Relaxed surfaces of V2C (P-3m1)

Miller indices refer to the conventional cell with roughly a = 2.9 Å, c = 4.5 Å. A slab's termination, or an adsorbate's site, needn't be the most stable one. Unless it was free, the lattice is the bulk crystal's, which may come from another functional.

A (10-10) slab (6 C and 12 V atoms), relaxed in r2SCAN:
18
Lattice="2.8769 0 0 0 4.5022 0 0 0 28.6782" pbc="T T F"
V 0 3.083 7.549
C 1.438 4.319 7.978
V 0 0.931 8.847
V 1.438 3.219 9.827
C 0 4.413 10.596
V 1.438 1.078 11.378
V 0 3.31 12.294
C 1.438 4.475 13.09
V 0 1.135 13.888
V 1.438 3.367 14.79
C 0 0.027 15.588
V 1.438 1.192 16.384
V 0 3.425 17.3
C 1.438 0.089 18.083
V 0 1.283 18.851
V 1.438 3.572 19.831
C 0 0.183 20.701
V 1.438 1.419 21.13

A (11-23) slab (10 C and 20 V atoms), relaxed in r2SCAN:
30
Lattice="4.9829 0 0 2.4914 6.2363 0 0 0 24.3986" pbc="T T F"
C 5.224 5.337 7.49
V 1.729 0.733 7.672
V 5.863 3.548 7.865
C 2.521 4.233 8.514
V 6.729 6.071 8.454
V 3.304 2.409 8.862
V 4.168 5.042 9.257
C 4.997 3.245 9.601
V 0.828 1.44 9.869
V 1.659 4.089 10.422
C 2.497 2.269 10.659
V 3.316 0.429 10.875
V 4.171 3.099 11.418
C 4.978 1.268 11.696
V 3.305 5.675 11.907
V 1.678 2.085 12.492
C 2.496 0.256 12.702
V 5.795 4.661 12.981
V 4.159 1.095 13.524
C 2.486 5.491 13.739
V 3.324 3.671 13.977
V 1.664 0.084 14.53
C 4.969 4.515 14.798
V 5.798 2.718 15.142
V 6.662 5.351 15.536
V 3.237 1.689 15.944
C 2.462 3.527 15.884
V 4.102 4.212 16.534
V 0.763 0.791 16.726
C 4.742 2.423 16.908

A (12-34) slab (15 C and 30 V atoms), relaxed in r2SCAN:
45
Lattice="6.7156 0 0 -3.0183 6.6532 0 0 0 25.1281" pbc="T T F"
C 1.806 4.849 7.476
V -0.072 4.458 7.676
V 3.721 4.866 7.81
C -0.003 0.103 8.133
V 1.712 6.63 8.184
V 1.971 0.14 8.536
V -0.109 1.955 8.83
C 1.868 2.074 8.892
V 3.826 2.215 9.22
V 1.72 4.006 9.358
C 3.704 4.181 9.657
V -1.029 4.309 9.912
V 3.535 6.117 10.194
C -1.182 6.264 10.429
V 0.833 6.37 10.614
V 1.687 1.557 10.928
C 3.694 1.68 11.119
V 5.699 1.816 11.345
V 3.539 3.644 11.587
C -1.177 3.758 11.854
V 0.824 3.881 12.07
V -1.315 5.706 12.348
C 0.679 5.843 12.564
V 2.673 5.979 12.78
V 3.552 1.151 13.058
C 5.554 1.274 13.274
V 0.837 1.388 13.541
V -1.323 3.216 13.783
C 0.682 3.352 14.009
V 2.689 3.475 14.201
V 0.525 5.315 14.514
C 2.54 5.422 14.699
V -2.177 5.568 14.934
V 5.405 0.723 15.216
C 0.673 0.851 15.471
V 2.656 1.025 15.77
V 0.55 2.817 15.908
C 2.509 2.958 16.236
V 4.485 3.077 16.298
V 2.405 4.892 16.593
V -0.354 5.055 16.944
C 4.38 4.929 16.995
V 0.656 0.166 17.318
V 4.449 0.573 17.452
C 2.57 0.183 17.652

A (02-21) slab (10 C and 20 V atoms), relaxed in r2SCAN:
30
Lattice="2.8769 0 0 -1.4384 9.3426 0 0 0 26.3558" pbc="T T F"
V 0 3.603 7.6
C 1.438 4.919 7.674
V 0 6.156 8.304
V 1.438 8.535 8.657
C 1.438 0.532 8.861
V 0 1.828 9.405
V 1.438 4.274 9.742
C 0 5.616 10.209
V 1.438 6.948 10.665
V 0 9.292 10.927
C 0 1.291 11.359
V 1.438 2.62 11.824
V 0 4.991 12.116
C 1.438 6.319 12.601
V 0 7.646 13.055
V 0 0.68 13.3
C 1.438 2.007 13.755
V 0 3.334 14.24
V 1.438 5.706 14.531
C 0 7.035 14.996
V 1.438 8.376 15.428
V 1.438 1.378 15.691
C 0 2.709 16.147
V 1.438 4.051 16.614
V 0 6.498 16.951
C 1.438 7.793 17.495
V 0 9.133 17.699
V 0 2.17 18.052
C 1.438 3.407 18.681
V 0 4.723 18.756

A (11-25) slab (14 C and 28 V atoms), relaxed in r2SCAN:
42
Lattice="4.9829 0 0 2.4914 8.4851 0 0 0 24.8962" pbc="T T F"
V 0.832 0.702 7.396
C 5.184 2.512 7.525
V 4.232 4.12 8.009
V 5.754 7.821 8.129
C 2.492 1.151 8.189
V 1.746 2.968 8.603
V 3.304 6.593 8.851
C 7.439 8.403 8.969
V 4.134 1.755 9.12
V 5.8 5.363 9.569
C 4.954 7.205 9.787
V 1.606 0.54 10.002
V 3.339 4.178 10.351
C 2.494 5.999 10.555
V 6.636 7.845 10.722
V 5.821 2.956 11.081
C 4.991 4.786 11.328
V 4.16 6.606 11.511
V 3.312 1.737 11.837
C 2.491 3.563 12.082
V 1.672 5.389 12.275
V 0.819 0.508 12.621
C 4.984 2.335 12.814
V 4.163 4.16 13.059
V 5.806 7.776 13.385
C 2.484 1.111 13.568
V 1.654 2.941 13.815
V 3.33 6.538 14.174
C 2.489 8.384 14.341
V 4.136 1.72 14.546
V 5.868 5.358 14.895
C 5.012 7.177 15.109
V 1.675 0.534 15.328
V 3.341 4.143 15.776
C 2.527 5.98 15.927
V 6.662 7.79 16.045
V 5.728 2.929 16.293
C 4.982 4.747 16.707
V 4.211 6.562 16.768
V 3.242 1.778 16.887
C 2.291 3.386 17.371
V 1.66 5.196 17.5

A (10-16) slab (15 C and 30 V atoms), relaxed in r2SCAN:
45
Lattice="2.8769 0 0 0 15.6119 0 0 0 25.8531" pbc="T T F"
V 0 15.108 7.385
V 1.438 12.59 7.963
C 0 1.265 8.068
C 1.438 14.455 8.548
V 0 10.151 8.68
V 0 2.962 8.899
C 0 12.05 9.208
V 1.438 0.684 9.363
V 1.438 7.749 9.469
V 0 13.946 9.901
C 1.438 9.669 9.955
V 0 5.368 10.246
V 1.438 11.596 10.56
C 0 7.313 10.75
V 1.438 3.044 10.99
V 0 9.251 11.316
V 0 0.74 11.616
C 1.438 4.967 11.581
V 1.438 6.904 12.112
V 1.438 13.951 12.187
C 0 2.61 12.354
C 1.438 0.211 12.927
V 0 4.524 12.919
V 0 11.51 12.934
C 0 13.424 13.499
V 1.438 2.083 13.666
V 1.438 9.13 13.741
V 0 15.294 14.237
C 1.438 11.067 14.272
V 0 6.783 14.537
V 1.438 12.99 14.863
C 0 8.721 15.103
V 1.438 4.438 15.293
V 0 10.666 15.607
C 1.438 6.366 15.899
V 0 2.088 15.953
V 1.438 8.285 16.384
V 1.438 15.35 16.49
C 0 3.984 16.645
V 0 13.072 16.954
V 0 5.883 17.173
C 1.438 1.579 17.305
C 0 14.769 17.786
V 1.438 3.444 17.89
V 0 0.926 18.468

A (11-24) slab (12 C and 24 V atoms), relaxed in r2SCAN:
36
Lattice="4.9829 0 0 0 7.3058 0 0 0 24.341" pbc="T T F"
C 0.201 2.887 7.312
V 0.837 1.071 7.392
V 4.228 4.533 7.637
C 2.498 1.63 8.107
V 1.744 3.466 8.332
V 3.283 7.111 8.26
V 4.138 2.324 8.982
V 0.809 5.946 9.047
C 4.962 0.486 9.053
V 1.626 1.209 9.998
V 3.331 4.851 9.958
C 2.49 6.683 9.977
V 4.166 0.106 10.839
V 0.833 3.708 10.81
C 0.004 5.561 10.857
V 3.308 2.581 11.694
C 2.49 4.416 11.743
V 1.671 6.248 11.741
V 0.82 1.451 12.6
C 0.001 3.283 12.598
V 4.166 5.118 12.647
V 3.309 0.287 13.502
C 2.487 2.138 13.484
V 1.658 3.991 13.531
V 0.866 6.49 14.343
C 0.002 1.017 14.364
V 4.143 2.848 14.383
V 1.682 1.753 15.294
C 2.513 7.214 15.288
V 3.336 5.375 15.359
V 0.747 4.233 16.009
V 4.191 0.588 16.081
C 4.976 6.069 16.234
V 3.246 3.166 16.704
V 1.654 6.628 16.949
C 2.29 4.812 17.029

A (03-31) slab (13 C and 26 V atoms), relaxed in r2SCAN:
39
Lattice="2.8769 0 0 -1.4384 13.7343 0 0 0 25.5785" pbc="T T F"
V 0 3.48 7.598
C 1.438 4.789 7.786
V 1.438 12.738 8.386
V 0 5.97 8.509
C 1.438 0.29 8.601
V 1.438 8.334 9.081
V 0 1.548 9.245
C 0 9.653 9.393
V 1.438 3.977 9.794
V 1.438 10.895 10.063
C 0 5.279 10.36
V 0 13.291 10.616
V 1.438 6.571 10.929
C 0 0.862 11.159
V 0 8.892 11.411
V 1.438 2.143 11.721
C 1.438 10.185 11.968
V 0 4.493 12.211
V 0 11.476 12.531
C 1.438 5.783 12.789
V 0 0.09 13.048
V 0 7.073 13.368
C 1.438 1.381 13.61
V 1.438 9.423 13.857
V 0 2.674 14.167
C 0 10.704 14.42
V 1.438 4.996 14.649
V 1.438 12.01 14.962
C 0 6.288 15.219
V 1.438 0.672 15.516
V 1.438 7.59 15.785
C 0 1.913 16.185
V 0 10.019 16.333
V 1.438 3.233 16.497
C 1.438 11.277 16.977
V 0 5.596 17.069
V 0 12.563 17.192
C 1.438 6.778 17.793
V 0 8.086 17.98

A (11-24) slab (24 C and 48 V atoms), relaxed in r2SCAN:
72
Lattice="4.9829 0 0 0 14.6117 0 0 0 25.2274" pbc="T T F"
C 0.224 2.874 7.298
V 0.842 1.069 7.376
V 4.222 4.484 7.698
C 2.507 1.593 8.118
C 2.702 9.088 8.207
V 3.36 7.243 8.281
V 3.275 14.396 8.252
V 1.752 3.44 8.352
V 1.731 10.723 8.501
C 4.96 0.447 9.021
V 4.151 2.296 8.981
C 0.013 7.831 9.02
V 0.795 5.974 9.095
V 0.824 13.244 9.108
V 4.235 9.667 9.222
V 3.312 4.868 9.946
V 1.656 8.518 9.878
V 3.318 12.112 9.949
V 1.617 1.181 9.983
C 2.489 6.694 9.951
C 2.473 13.964 9.966
V 4.153 0.091 10.829
V 0.811 3.714 10.791
C 4.976 5.567 10.857
V 4.135 7.4 10.891
V 0.856 11.019 10.859
C 0.011 12.851 10.865
V 3.294 2.578 11.673
C 2.472 4.42 11.729
V 1.666 6.271 11.724
V 3.341 9.886 11.72
V 1.68 13.56 11.746
C 2.51 11.729 11.762
V 0.807 1.44 12.587
C 4.969 3.274 12.582
V 4.15 5.113 12.64
V 0.833 8.759 12.588
C 0.014 10.598 12.645
V 4.176 12.432 12.64
V 3.303 0.312 13.482
C 2.473 2.143 13.466
V 1.642 3.986 13.508
V 3.317 7.601 13.503
C 2.511 9.452 13.499
V 1.689 11.294 13.554
V 0.848 6.472 14.336
C 4.972 1.021 14.362
V 4.127 2.853 14.368
C 0.007 8.305 14.37
V 4.172 10.158 14.436
V 0.83 13.781 14.398
V 3.366 12.691 15.245
V 1.665 1.76 15.278
V 3.326 5.354 15.349
C 2.494 7.178 15.277
V 1.671 9.004 15.281
C 2.51 14.52 15.261
V 0.748 4.205 16.006
V 4.159 0.628 16.119
V 4.188 7.898 16.133
C 4.97 6.041 16.207
V 0.832 11.576 16.247
C 0.023 13.425 16.206
V 3.252 3.149 16.727
V 1.623 6.629 16.947
V 3.231 10.432 16.875
C 2.281 4.785 17.021
V 1.708 14.088 16.976
C 2.476 12.279 17.109
V 0.761 9.388 17.53
C 4.759 10.999 17.93
V 4.141 12.803 17.851

A (31-41) slab (16 C and 32 V atoms), relaxed in r2SCAN:
48
Lattice="5.3428 0 0 -0.0789 8.843 0 0 0 26.0631" pbc="T T F"
V 2.817 1.165 7.432
C 4.498 0.496 7.875
V 1.126 3.312 8.208
C 2.961 2.791 8.463
V 0.815 8.747 8.585
V 4.842 5.725 8.929
C 1.314 5.009 9.135
V 4.612 2.023 9.233
V 3.49 8.296 9.345
V 3.065 4.251 9.84
C 5.245 7.454 9.857
V 1.964 1.698 10.056
V 1.637 6.576 10.384
C 3.753 0.915 10.661
V 0.425 4.007 10.762
V 0.155 0.091 11.233
C 2.197 3.227 11.348
V 4.297 6.37 11.362
V 3.952 2.452 11.952
C 0.692 5.576 11.98
V 2.732 8.706 12.094
V 2.431 4.775 12.595
C 4.488 7.898 12.682
V 1.257 2.191 12.812
V 0.909 7.093 13.251
C 3.02 1.385 13.381
V 5.078 4.508 13.468
V 4.777 0.577 13.97
C 1.473 3.708 14.083
V 3.557 6.832 14.111
V 3.212 2.913 14.701
C -0.031 6.056 14.715
V 2.09 0.349 14.83
V 1.741 5.277 15.301
C 3.755 8.368 15.402
V 0.529 2.707 15.68
V 0.202 7.585 16.007
C 2.263 1.829 16.206
V 4.444 5.033 16.223
V 4.019 0.987 16.718
V 2.897 7.26 16.83
C 0.852 4.274 16.928
V 2.667 3.559 17.134
V 1.351 0.536 17.478
C 4.547 6.492 17.601
V 1.04 5.971 17.856
C 3.01 8.788 18.189
V 4.691 8.119 18.631

A (13-41) slab (16 C and 32 V atoms), relaxed in r2SCAN:
48
Lattice="5.3428 0 0 0.0789 8.843 0 0 0 25.3684" pbc="T T F"
C 3.191 4.729 7.528
V 2.827 6.595 7.589
V 3.321 2.848 7.921
V 4.296 0.206 8.176
C 4.618 7.08 8.156
V 4.83 5.125 8.578
C 0.702 0.549 8.818
V 0.412 2.536 8.781
V 0.942 7.415 9.196
V 2.112 4.821 9.304
C 2.253 2.825 9.558
V 2.418 0.838 9.797
V 3.632 7.131 10.068
C 3.853 5.144 10.316
V 4.018 3.154 10.553
V 5.103 0.608 10.756
C 5.399 7.467 10.996
V 0.273 5.48 11.259
V 1.352 2.925 11.37
C 1.53 0.937 11.642
V 1.811 7.799 11.916
V 2.907 5.246 12.083
C 3.085 3.255 12.344
V 3.274 1.264 12.574
V 4.471 7.558 12.795
C 4.66 5.567 13.025
V 4.839 3.577 13.286
V 0.591 1.024 13.452
C 0.872 7.886 13.727
V 1.05 5.897 13.999
V 2.129 3.342 14.109
C 2.346 1.355 14.372
V 2.642 8.214 14.613
V 3.727 5.669 14.816
C 3.892 3.678 15.052
V 4.114 1.691 15.3
V 5.327 7.984 15.572
C 0.15 5.997 15.811
V 0.29 4.001 16.065
V 1.46 1.407 16.173
V 1.991 6.286 16.587
C 1.701 8.273 16.551
V 2.915 3.697 16.79
C 3.127 1.742 17.212
V 3.45 8.617 17.193
V 4.424 5.974 17.447
V 4.918 2.227 17.78
C 4.554 4.093 17.84
